Relaxed point defects in ZnTa2O6 (Pbcn)

Each is one defect in a periodic cell, named by the atoms that it adds and removes. Nearby atoms may have rearranged, and its site needn't be the most stable one. Unless it was free, the lattice is the bulk crystal's, which may come from another functional.

One interstitial As atom (AsO96Ta32Zn16, charge -1), loosely relaxed in r2SCAN:
145
Lattice="0 0 -10.118 9.4142 0 -5.059 0 -17.1189 0" pbc="T T T"
Ta 7.104 -12.3 -13.929
Zn 9.367 -15.379 -13.846
O 8.115 -10.69 -13.16
O 8.372 -13.42 -13.126
O 8.317 -2.244 -13.09
O 8.022 -16.622 -13.042
O 8.387 -7.919 -13.017
O 8.181 -4.969 -13.025
O 5.904 -12.173 -12.324
O 5.751 -9.126 -12.302
O 5.814 -3.616 -12.281
O 5.938 -0.7 -12.3
O 5.974 -6.335 -12.154
O 5.639 -14.967 -12.148
Ta 6.854 -16.292 -11.449
Ta 4.662 -13.288 -11.399
Zn 2.365 -10.328 -11.366
Zn 7.095 -10.243 -11.411
Ta 4.692 -7.593 -11.393
Ta 7.062 -4.804 -11.381
Zn 4.658 -1.884 -11.355
Ta 2.44 -16.193 -11.294
Ta 9.366 -13.298 -11.317
Zn 9.362 -1.687 -11.334
O 8.152 -14.89 -11.23
O 8.153 -11.907 -10.667
O 3.603 -14.9 -10.554
O 3.432 -6.331 -10.62
O 8.149 -6.319 -10.616
O 3.383 -12.116 -10.535
O 3.672 -9.125 -10.486
O 8.384 -9.078 -10.472
O 3.578 -3.61 -10.5
O 8.284 -3.581 -10.501
O 3.363 -0.661 -10.473
O 8.032 -0.556 -10.419
O 5.641 -13.359 -9.766
O 5.743 -7.926 -9.768
O 1.222 -4.961 -9.75
O 5.917 -16.576 -9.72
O 1.296 -16.548 -9.734
O 5.969 -10.716 -9.689
O 1.037 -7.927 -9.749
O 5.932 -4.975 -9.745
O 1.14 -13.513 -9.633
O 1.275 -10.734 -9.612
O 5.76 -2.256 -9.613
O 1.048 -2.206 -9.63
As 8.195 -14.497 -9.349
Ta 7.089 -12.285 -8.956
Ta 0.004 -9.505 -8.86
Ta 4.734 -9.505 -8.869
Zn 2.364 -6.797 -8.854
Zn 7.063 -6.81 -8.861
Ta 9.396 -3.738 -8.862
Zn 4.685 -15.299 -8.81
Ta 2.351 -12.3 -8.786
Ta 0.002 -3.776 -8.85
Ta 4.689 -3.809 -8.845
Ta 2.309 -0.978 -8.809
Ta 6.963 -0.974 -8.795
O 3.466 -10.736 -8.095
O 8.153 -10.71 -8.147
O 3.582 -2.253 -8.096
O 8.277 -2.253 -8.094
O 3.368 -16.535 -7.961
O 3.681 -7.937 -7.961
O 8.396 -7.915 -7.954
O 3.46 -4.993 -7.97
O 8.189 -4.969 -7.969
O 3.603 -13.512 -7.944
O 8.052 -16.739 -7.757
O 8.239 -13.248 -7.647
O 5.929 -12.091 -7.267
O 1.258 -12.063 -7.188
O 1.036 -9.126 -7.227
O 5.764 -9.134 -7.241
O 1.13 -3.594 -7.229
O 5.812 -3.612 -7.213
O 1.3 -0.607 -7.201
O 5.923 -0.612 -7.19
O 1.109 -14.879 -7.098
O 5.83 -14.902 -7.117
O 1.271 -6.326 -7.1
O 5.981 -6.339 -7.102
Zn 7.093 -10.342 -6.367
Zn 9.412 -1.738 -6.357
Ta 2.363 -16.09 -6.342
Ta 4.758 -13.259 -6.326
Zn 2.346 -10.314 -6.329
Ta 0.004 -7.587 -6.33
Ta 4.706 -7.599 -6.336
Ta 2.333 -4.796 -6.316
Ta 7.078 -4.805 -6.345
Zn 4.671 -1.83 -6.33
Ta 6.989 -16.152 -6.236
O 3.659 -14.895 -5.58
O 3.445 -6.331 -5.564
O 8.149 -6.335 -5.559
O 8.33 -14.943 -5.53
O 3.598 -12.059 -5.429
O 8.255 -12.052 -5.384
O 3.677 -9.134 -5.437
O 8.383 -9.136 -5.435
O 3.578 -3.596 -5.432
O 8.269 -3.6 -5.416
O 8.052 -0.68 -5.398
O 3.409 -0.63 -5.435
O 1.344 -13.356 -4.84
O 1.387 -16.561 -4.74
O 5.974 -16.559 -4.651
O 5.889 -13.524 -4.724
O 1.051 -7.903 -4.701
O 5.748 -7.929 -4.708
O 5.941 -5.005 -4.688
O 1.219 -4.949 -4.691
O 1.308 -10.688 -4.551
O 5.99 -10.73 -4.601
O 5.76 -2.269 -4.569
O 1.077 -2.197 -4.558
Zn 4.637 -15.313 -3.812
Ta 2.395 -12.268 -3.783
Ta 0.023 -9.476 -3.801
Ta 4.74 -9.506 -3.821
Zn 2.371 -6.788 -3.795
Zn 7.06 -6.797 -3.796
Ta 4.724 -3.826 -3.812
Ta 2.438 -1.003 -3.828
Ta 7.067 -1.041 -3.809
Zn 0.305 -15.952 -3.314
O 3.478 -10.717 -3.01
O 3.61 -2.262 -3.004
O 3.375 -16.549 -2.877
O 3.562 -13.545 -2.948
O 3.683 -7.931 -2.908
O 3.455 -4.984 -2.919
O 1.047 -9.14 -2.155
O 1.108 -3.576 -2.157
O 1.262 -0.545 -2.241
O 1.266 -12.148 -2.137
O 1.265 -6.332 -2.032
O 1.165 -14.894 -1.887
Ta 0.003 -7.599 -1.26
Ta 2.332 -4.795 -1.28
Ta 0.071 -13.327 -1.168

One interstitial As atom (AsO96Ta32Zn16, charge +1), loosely relaxed in r2SCAN:
145
Lattice="0 0 -10.118 9.4142 0 -5.059 0 -17.1189 0" pbc="T T T"
Zn 9.403 -15.361 -13.912
Ta 7.038 -1.069 -13.871
O 8.327 -13.505 -13.1
O 8.141 -10.748 -13.144
O 8.317 -2.241 -13.077
O 8.086 -16.545 -13.008
O 8.38 -7.945 -13.016
O 8.186 -4.97 -13.033
O 5.906 -12.152 -12.369
O 5.732 -9.134 -12.315
O 5.831 -3.592 -12.288
O 5.731 -14.934 -12.168
O 5.974 -6.322 -12.173
O 5.978 -0.643 -12.228
Ta 6.972 -16.233 -11.477
Ta 4.682 -13.319 -11.452
Zn 7.089 -10.23 -11.439
Ta 4.695 -7.576 -11.424
Ta 7.07 -4.791 -11.386
Zn 4.662 -1.875 -11.355
Ta 2.441 -16.204 -11.318
Zn 9.377 -1.753 -11.323
O 8.219 -14.811 -10.805
O 3.64 -14.906 -10.588
O 3.356 -12.11 -10.605
O 3.438 -6.325 -10.63
O 8.145 -6.327 -10.625
O 8.19 -12.131 -10.532
O 3.656 -9.115 -10.51
O 8.391 -9.117 -10.496
O 3.586 -3.587 -10.499
O 8.302 -3.583 -10.5
O 3.409 -0.622 -10.439
O 8.047 -0.573 -10.418
O 5.594 -13.18 -9.855
O 1.041 -7.941 -9.753
O 5.728 -7.891 -9.784
O 5.939 -4.937 -9.756
O 1.307 -16.541 -9.747
O 1.146 -13.521 -9.668
O 5.984 -10.628 -9.706
O 1.233 -4.966 -9.745
O 6.189 -16.28 -9.617
O 1.271 -10.752 -9.627
O 1.048 -2.205 -9.634
O 5.754 -2.183 -9.598
As 7.718 -14.605 -8.96
Ta 2.438 -12.28 -8.898
Ta 7.007 -12.135 -8.894
Ta 0.02 -9.509 -8.863
Ta 4.695 -9.428 -8.88
Zn 2.349 -6.788 -8.866
Zn 7.067 -6.798 -8.862
Ta 0.006 -3.786 -8.853
Zn 4.605 -15.338 -8.811
Ta 4.699 -3.784 -8.842
Ta 2.306 -0.989 -8.818
Ta 7.048 -1.013 -8.78
O 3.479 -10.748 -8.12
O 8.113 -10.632 -8.095
O 8.278 -2.299 -8.074
O 3.58 -2.242 -8.084
O 3.614 -13.533 -7.993
O 3.669 -7.922 -7.964
O 8.405 -7.903 -7.959
O 3.476 -4.98 -7.974
O 8.189 -4.992 -7.974
O 3.347 -16.539 -7.946
O 8.458 -13.158 -7.902
O 8.15 -16.877 -7.658
O 1.267 -12.08 -7.252
O 5.745 -9.123 -7.25
O 5.927 -12.15 -7.247
O 1.046 -9.135 -7.237
O 1.132 -3.592 -7.227
O 5.824 -3.597 -7.217
O 1.292 -0.619 -7.197
O 5.923 -0.596 -7.207
O 1.066 -14.902 -7.093
O 5.878 -14.929 -7.134
O 1.273 -6.327 -7.105
O 5.979 -6.332 -7.104
Ta 0.05 -13.255 -6.39
Ta 2.32 -16.148 -6.327
Ta 4.704 -13.314 -6.315
Zn 2.354 -10.304 -6.336
Zn 7.07 -10.25 -6.321
Ta 0.002 -7.582 -6.343
Ta 4.716 -7.58 -6.326
Ta 2.352 -4.793 -6.333
Ta 7.081 -4.795 -6.342
Zn 4.658 -1.817 -6.328
Zn 9.391 -1.732 -6.339
Ta 6.98 -16.228 -6.205
O 3.651 -14.926 -5.616
O 8.316 -14.914 -5.624
O 3.447 -6.328 -5.561
O 8.151 -6.332 -5.556
O 3.484 -12.136 -5.478
O 8.228 -12.113 -5.43
O 3.678 -9.146 -5.45
O 8.392 -9.128 -5.423
O 3.583 -3.587 -5.428
O 8.279 -3.593 -5.419
O 3.384 -0.621 -5.422
O 8.056 -0.673 -5.319
O 1.122 -13.474 -4.763
O 1.346 -16.554 -4.701
O 5.86 -13.529 -4.734
O 1.043 -7.921 -4.712
O 5.749 -7.946 -4.716
O 1.236 -4.976 -4.695
O 5.942 -4.995 -4.696
O 5.988 -16.551 -4.604
O 1.262 -10.738 -4.581
O 5.992 -10.746 -4.614
O 5.771 -2.246 -4.563
O 1.073 -2.212 -4.542
Zn 4.62 -15.317 -3.81
Ta 2.312 -12.316 -3.795
Ta 7.079 -12.311 -3.823
Ta 0.025 -9.466 -3.808
Ta 4.71 -9.522 -3.826
Zn 2.356 -6.792 -3.802
Zn 7.066 -6.809 -3.803
Ta 0.009 -3.796 -3.799
Ta 4.718 -3.836 -3.805
Ta 2.418 -1.024 -3.801
Zn 0.248 -15.9 -3.335
O 3.448 -10.771 -3.077
O 3.546 -13.562 -3.016
O 3.628 -2.255 -2.999
O 3.389 -16.554 -2.883
O 3.672 -7.948 -2.93
O 3.469 -4.988 -2.916
O 1.05 -9.134 -2.171
O 1.119 -3.589 -2.164
O 1.31 -0.584 -2.193
O 1.287 -12.146 -2.139
O 1.273 -6.327 -2.034
O 1.166 -14.9 -1.923
Zn 2.364 -10.307 -1.292
Ta 0.007 -7.586 -1.267
Ta 2.347 -4.789 -1.269
Ta 0.075 -13.335 -1.167

One interstitial As atom (AsO96Ta32Zn16, charge +3), loosely relaxed in r2SCAN:
145
Lattice="0 0 -10.118 9.4142 0 -5.059 0 -17.1189 0" pbc="T T T"
Zn 9.353 -15.348 -13.878
Ta 9.352 -9.528 -13.919
Ta 7.11 -1.066 -13.908
O 8.108 -10.792 -13.143
O 8.366 -2.232 -13.064
O 8.059 -16.577 -12.983
O 8.292 -13.536 -13.049
O 8.345 -7.957 -13.036
O 8.168 -4.985 -13.025
O 5.892 -12.186 -12.297
O 5.744 -9.144 -12.284
O 5.809 -3.612 -12.272
O 5.71 -14.915 -12.202
O 5.962 -6.331 -12.152
O 6.042 -0.7 -12.219
Ta 6.87 -16.196 -11.477
Ta 4.613 -13.298 -11.419
Zn 7.033 -10.322 -11.399
Ta 4.701 -7.58 -11.379
Ta 9.384 -7.587 -11.41
Ta 7.061 -4.791 -11.373
Zn 4.673 -1.895 -11.379
Ta 2.335 -16.233 -11.274
Zn 2.295 -10.21 -11.324
Zn 9.407 -1.76 -11.341
O 8.215 -14.916 -10.765
O 3.602 -14.927 -10.641
O 3.419 -6.338 -10.617
O 8.133 -6.32 -10.619
O 8.162 -12.179 -10.502
O 3.429 -12.124 -10.51
O 3.661 -9.135 -10.478
O 8.319 -9.136 -10.506
O 3.559 -3.615 -10.489
O 8.273 -3.533 -10.506
O 3.362 -0.66 -10.5
O 8.279 -0.309 -10.207
O 1.083 -13.517 -9.751
O 5.767 -13.546 -9.773
O 1.012 -7.969 -9.77
O 5.722 -7.961 -9.752
O 1.209 -4.996 -9.755
O 6.011 -16.56 -9.74
O 1.279 -16.548 -9.713
O 5.939 -10.788 -9.652
O 5.931 -4.989 -9.739
O 5.758 -2.256 -9.66
O 1.053 -2.241 -9.662
O 1.236 -10.764 -9.627
As 9.017 -15.897 -9.245
Zn 4.734 -15.273 -8.896
Ta 2.297 -12.33 -8.873
Ta 7.017 -12.335 -8.892
Ta 4.694 -9.528 -8.864
Ta 9.29 -9.446 -8.854
Zn 2.33 -6.828 -8.867
Zn 7.016 -6.792 -8.867
Ta 2.325 -1.078 -8.875
Ta 4.661 -3.863 -8.844
Ta 0 -3.829 -8.848
Ta 9.38 -3.768 -8.849
Ta 6.885 -1.046 -8.757
O 3.414 -10.774 -8.099
O 8.092 -10.771 -8.118
O 3.601 -2.261 -8.096
O 8.272 -2.223 -8.099
O 3.425 -16.54 -8.044
O 8.328 -7.939 -7.955
O 3.458 -5.023 -7.96
O 8.166 -4.967 -7.977
O 3.533 -13.549 -7.949
O 8.189 -13.515 -7.933
O 3.642 -7.967 -7.95
O 8.014 -16.66 -7.83
O 5.881 -12.158 -7.225
O 1.194 -12.13 -7.236
O 5.717 -9.16 -7.231
O 0.988 -9.141 -7.247
O 1.143 -3.61 -7.243
O 5.808 -3.599 -7.229
O 5.937 -0.668 -7.172
O 1.339 -0.64 -7.236
O 5.728 -14.957 -7.052
O 1.079 -14.94 -7.069
O 1.247 -6.342 -7.104
O 5.952 -6.334 -7.1
Ta 2.424 -16.208 -6.491
Ta 9.379 -13.382 -6.386
Zn 2.368 -10.208 -6.409
Ta 4.685 -7.594 -6.352
Zn 9.392 -1.779 -6.363
Ta 0.011 -13.325 -6.337
Ta 4.669 -13.313 -6.336
Zn 7.038 -10.324 -6.339
Ta 9.403 -7.598 -6.316
Ta 2.323 -4.817 -6.298
Ta 7.06 -4.796 -6.336
Zn 4.647 -1.883 -6.276
Ta 6.99 -16.154 -6.231
O 8.136 -6.336 -5.575
O 8.3 -14.951 -5.539
O 3.535 -14.93 -5.489
O 3.417 -6.352 -5.546
O 8.159 -12.183 -5.447
O 3.464 -12.134 -5.429
O 8.353 -9.164 -5.44
O 3.661 -9.14 -5.412
O 3.58 -3.595 -5.427
O 8.258 -3.593 -5.407
O 8.066 -0.659 -5.406
O 3.374 -0.602 -5.436
O 1.327 -16.525 -4.754
O 5.792 -13.569 -4.691
O 1.144 -13.451 -4.723
O 5.75 -7.953 -4.714
O 0.978 -7.937 -4.715
O 5.933 -5.016 -4.687
O 1.194 -4.943 -4.696
O 6.015 -16.602 -4.641
O 5.957 -10.789 -4.569
O 1.213 -10.676 -4.629
O 1.071 -2.181 -4.571
O 5.793 -2.263 -4.528
Zn 4.815 -15.346 -3.838
Zn 2.169 -14.866 -3.75
Ta 7.055 -12.352 -3.823
Ta 2.313 -12.015 -3.809
Ta 4.772 -9.453 -3.817
Zn 2.334 -6.871 -3.803
Zn 7.049 -6.781 -3.799
Ta 4.724 -3.845 -3.802
Ta 2.4 -1.042 -3.789
O 3.321 -16.428 -2.959
O 3.431 -10.692 -2.991
O 3.628 -2.232 -3.008
O 3.469 -13.481 -2.929
O 3.68 -7.945 -2.892
O 3.453 -4.974 -2.911
O 1.161 -12.155 -2.206
O 0.994 -9.147 -2.196
O 1.096 -3.581 -2.169
O 1.317 -0.6 -2.207
O 1.251 -6.351 -2.054
O 1.129 -14.915 -1.976
Ta 2.329 -4.813 -1.288

One interstitial As atom (AsO96Ta32Zn16, charge +5), loosely relaxed in r2SCAN:
145
Lattice="0 0 -10.118 9.4142 0 -5.059 0 -17.1189 0" pbc="T T T"
O 8.167 -10.808 -13.181
O 8.136 -16.514 -13.074
O 8.322 -2.235 -13.11
O 8.273 -13.572 -12.959
O 8.368 -7.977 -13.021
O 8.181 -4.987 -13.019
O 5.959 -12.199 -12.262
O 5.726 -9.141 -12.289
O 5.836 -3.58 -12.291
O 6.029 -0.634 -12.277
O 5.974 -6.322 -12.161
O 5.805 -14.942 -12.149
Ta 7.075 -16.261 -11.576
Ta 4.69 -13.394 -11.47
Zn 7.116 -10.214 -11.494
Ta 2.357 -16.266 -11.383
Ta 4.707 -7.561 -11.405
Ta 9.387 -7.568 -11.421
Ta 7.054 -4.774 -11.376
Zn 4.658 -1.867 -11.376
O 3.609 -14.928 -10.68
O 3.441 -6.329 -10.616
O 8.14 -6.334 -10.612
O 3.55 -12.226 -10.452
O 8.206 -12.132 -10.462
O 3.648 -9.118 -10.48
O 8.38 -9.139 -10.474
O 3.585 -3.586 -10.489
O 8.291 -3.565 -10.487
O 3.399 -0.628 -10.461
O 8.025 -0.57 -10.488
O 8.151 -14.924 -10.378
O 1.043 -7.964 -9.754
O 5.726 -7.932 -9.757
O 1.331 -16.542 -9.731
O 1.103 -13.517 -9.721
O 1.291 -10.786 -9.664
O 5.918 -10.702 -9.707
O 1.235 -5.003 -9.741
O 5.94 -4.94 -9.745
O 6.068 -16.222 -9.622
O 6 -13.606 -9.623
O 1.054 -2.246 -9.634
O 5.786 -2.162 -9.631
Zn 4.295 -15.309 -8.898
As 7.064 -14.886 -8.855
Ta 2.409 -12.261 -8.861
Ta 7.06 -11.919 -8.854
Ta 0.026 -9.516 -8.873
Zn 2.336 -6.781 -8.863
Zn 7.06 -6.797 -8.855
Ta 0.009 -3.842 -8.852
Ta 7.06 -1.042 -8.856
Zn 0.099 -15.32 -8.833
Ta 4.635 -9.38 -8.838
Ta 4.68 -3.809 -8.832
Ta 2.311 -1.037 -8.844
O 8.057 -16.222 -8.089
O 8.125 -13.605 -8.087
O 3.439 -10.769 -8.084
O 3.62 -2.239 -8.084
O 8.336 -2.162 -8.079
O 3.578 -13.565 -7.978
O 8.203 -10.702 -8.002
O 8.394 -7.932 -7.952
O 3.477 -4.999 -7.966
O 8.179 -4.941 -7.964
O 3.367 -16.613 -7.929
O 3.641 -7.939 -7.926
O 5.971 -14.925 -7.334
O 1.234 -12.155 -7.202
O 5.917 -12.132 -7.246
O 1.02 -9.158 -7.235
O 5.74 -9.139 -7.235
O 1.127 -3.6 -7.227
O 5.829 -3.564 -7.222
O 1.298 -0.638 -7.218
O 6.096 -0.569 -7.224
O 1.261 -6.338 -7.101
O 5.979 -6.335 -7.097
O 0.997 -14.955 -6.984
Zn 4.704 -1.797 -6.368
Ta 2.355 -16.218 -6.325
Ta 0.022 -13.292 -6.334
Ta 4.686 -13.291 -6.314
Zn 2.352 -10.242 -6.325
Ta 4.732 -7.568 -6.288
Ta 9.412 -7.561 -6.304
Ta 2.352 -4.796 -6.325
Ta 7.065 -4.775 -6.333
Zn 0.002 -1.799 -6.284
Zn 7.004 -10.216 -6.215
Ta 7.047 -16.261 -6.135
O 3.713 -14.955 -5.665
O 8.316 -14.941 -5.562
O 3.445 -6.338 -5.549
O 8.145 -6.323 -5.548
O 3.474 -12.156 -5.446
O 8.162 -12.198 -5.446
O 3.685 -9.159 -5.416
O 8.394 -9.141 -5.42
O 3.578 -3.6 -5.423
O 8.284 -3.58 -5.418
O 3.409 -0.637 -5.432
O 8.092 -0.634 -5.435
O 1.339 -16.614 -4.722
O 1.13 -13.566 -4.67
O 5.85 -13.573 -4.749
O 5.752 -7.977 -4.689
O 1.065 -7.939 -4.725
O 1.229 -4.999 -4.684
O 5.938 -4.987 -4.69
O 5.986 -16.514 -4.637
O 1.268 -10.769 -4.566
O 1.086 -2.239 -4.566
O 5.798 -2.235 -4.601
O 5.953 -10.809 -4.528
Zn 4.611 -15.32 -3.815
Ta 2.299 -12.26 -3.787
Ta 7.06 -12.342 -3.794
Ta 4.68 -9.516 -3.778
Ta 0.072 -9.38 -3.813
Zn 2.368 -6.78 -3.787
Zn 7.06 -6.798 -3.796
Ta 0.026 -3.81 -3.818
Ta 4.696 -3.842 -3.799
Ta 7.06 -1.115 -3.797
Ta 2.395 -1.037 -3.806
Zn 0.423 -15.308 -3.746
O 3.416 -10.786 -2.986
O 3.652 -2.246 -3.016
O 3.376 -16.541 -2.919
O 3.603 -13.517 -2.925
O 3.663 -7.964 -2.897
O 3.471 -5.003 -2.908
O 1.156 -12.224 -2.197
O 1.058 -9.117 -2.171
O 1.12 -3.586 -2.161
O 1.31 -0.627 -2.189
O 1.102 -14.927 -1.964
O 1.264 -6.329 -2.034
Zn 2.352 -10.235 -1.266
Ta 2.352 -4.794 -1.266
Zn 0.051 -1.865 -1.275
Ta 0.018 -13.393 -1.178

One interstitial As atom (AsO96Ta32Zn16, atomic moments summing to 0.7 μB), loosely relaxed in r2SCAN:
145
Lattice="0 0 -10.118 9.4142 0 -5.059 0 -17.1189 0" pbc="T T T"
Ta 9.332 -9.483 -14.007
O 8.179 -10.757 -13.137
O 8.336 -2.197 -13.142
O 8.109 -16.523 -13.007
O 8.25 -13.558 -12.993
O 8.279 -7.938 -13.037
O 8.177 -4.933 -13.03
O 5.948 -12.14 -12.289
O 5.719 -9.124 -12.29
O 5.823 -3.551 -12.276
O 6.033 -0.607 -12.287
O 5.816 -14.926 -12.158
O 5.944 -6.288 -12.158
Ta 7.073 -16.184 -11.377
Ta 2.362 -16.15 -11.382
Ta 4.765 -13.374 -11.398
Zn 7.031 -10.339 -11.438
Ta 4.668 -7.55 -11.436
Ta 9.351 -7.55 -11.44
Ta 7.048 -4.737 -11.402
Zn 4.717 -1.744 -11.383
Ta 9.396 -13.429 -11.335
O 8.31 -14.957 -10.552
O 3.632 -14.92 -10.624
O 3.504 -12.143 -10.624
O 3.409 -6.326 -10.616
O 8.111 -6.312 -10.632
O 7.996 -12.299 -10.474
O 8.38 -9.185 -10.538
O 3.662 -9.101 -10.502
O 3.586 -3.573 -10.495
O 8.293 -3.578 -10.495
O 3.393 -0.605 -10.494
O 8.092 -0.621 -10.478
O 1.327 -16.522 -9.754
O 6.021 -16.532 -9.755
O 1.191 -13.597 -9.821
O 0.997 -7.865 -9.798
O 5.745 -7.889 -9.785
O 1.217 -4.943 -9.766
O 5.749 -13.541 -9.689
O 5.982 -10.753 -9.679
O 5.936 -4.936 -9.744
O 1.266 -10.723 -9.632
O 1.094 -2.202 -9.627
O 5.793 -2.204 -9.622
Ta 2.43 -12.317 -8.992
Zn 4.717 -15.349 -8.862
Ta 4.812 -9.454 -8.947
Zn 7.017 -6.65 -8.88
Ta 2.361 -0.944 -8.864
Zn 0.024 -15.35 -8.844
Ta 7.043 -12.347 -8.828
Ta 9.252 -9.373 -8.769
Zn 2.358 -6.798 -8.836
Ta 0.022 -3.735 -8.844
Ta 4.696 -3.74 -8.848
Ta 7.052 -0.951 -8.844
O 3.53 -10.768 -8.253
O 8.037 -10.708 -8.068
O 3.626 -2.203 -8.089
O 8.33 -2.2 -8.084
O 3.396 -16.515 -7.963
O 3.611 -13.499 -7.994
O 8.304 -7.855 -7.951
O 3.47 -4.961 -7.97
O 8.177 -4.931 -7.961
O 8.09 -16.515 -7.947
O 8.262 -13.494 -7.92
O 3.631 -7.989 -7.893
O 1.197 -12.472 -7.545
O 1.012 -8.894 -7.445
O 5.891 -12.109 -7.177
O 5.735 -9.105 -7.243
O 1.129 -3.568 -7.217
O 5.818 -3.554 -7.211
O 1.34 -0.63 -7.229
O 6.031 -0.599 -7.217
O 1.064 -14.983 -7.053
O 5.803 -14.912 -7.088
O 1.229 -6.283 -7.095
O 5.974 -6.277 -7.119
Zn 2.677 -9.693 -6.84
Ta 2.369 -16.189 -6.32
Ta 7.075 -16.15 -6.312
Ta 4.699 -13.37 -6.349
Zn 6.988 -10.323 -6.308
Ta 4.789 -7.523 -6.296
Ta 2.349 -4.776 -6.325
Ta 7.077 -4.703 -6.314
Zn 0.007 -1.737 -6.323
Zn 4.72 -1.745 -6.324
As 1.053 -11.16 -6.004
O 3.629 -14.945 -5.561
O 3.434 -6.33 -5.569
O 8.124 -6.27 -5.554
O 8.33 -14.919 -5.525
O 8.334 -9.094 -5.481
O 8.219 -12.138 -5.409
O 3.719 -9.092 -5.389
O 3.582 -3.58 -5.435
O 8.302 -3.533 -5.436
O 3.4 -0.626 -5.419
O 8.1 -0.599 -5.424
O 3.533 -12.248 -5.341
O 0.982 -7.969 -4.751
O 1.322 -16.566 -4.702
O 6.032 -16.516 -4.69
O 5.861 -13.544 -4.689
O 5.76 -7.916 -4.694
O 1.23 -4.957 -4.684
O 5.935 -4.942 -4.695
O 1.099 -13.685 -4.554
O 1.089 -2.213 -4.568
O 5.802 -2.204 -4.566
O 5.993 -10.756 -4.548
O 1.137 -10.785 -4.118
Zn 2.313 -6.819 -3.851
Zn 0.032 -15.403 -3.773
Zn 4.702 -15.362 -3.803
Ta 2.346 -12.423 -3.776
Ta 7.08 -12.376 -3.814
Ta 4.691 -9.554 -3.782
Zn 7.029 -6.723 -3.801
Ta 0.007 -3.738 -3.803
Ta 4.694 -3.737 -3.805
Ta 2.355 -0.955 -3.789
Ta 7.069 -0.947 -3.798
O 3.45 -10.784 -3.019
O 3.628 -2.206 -3.022
O 3.387 -16.521 -2.898
O 3.597 -13.584 -2.897
O 3.651 -7.93 -2.923
O 3.488 -4.946 -2.901
O 1.124 -3.568 -2.159
O 1.327 -0.611 -2.165
O 1.286 -12.199 -2.064
O 0.988 -9.056 -2.145
O 1.262 -6.292 -2.091
O 1.061 -14.952 -2.038
Zn 2.327 -10.266 -1.314
Ta 0.007 -7.479 -1.264
Ta 2.362 -4.749 -1.277
Zn 0.005 -1.74 -1.268
Ta 0.028 -13.364 -1.248
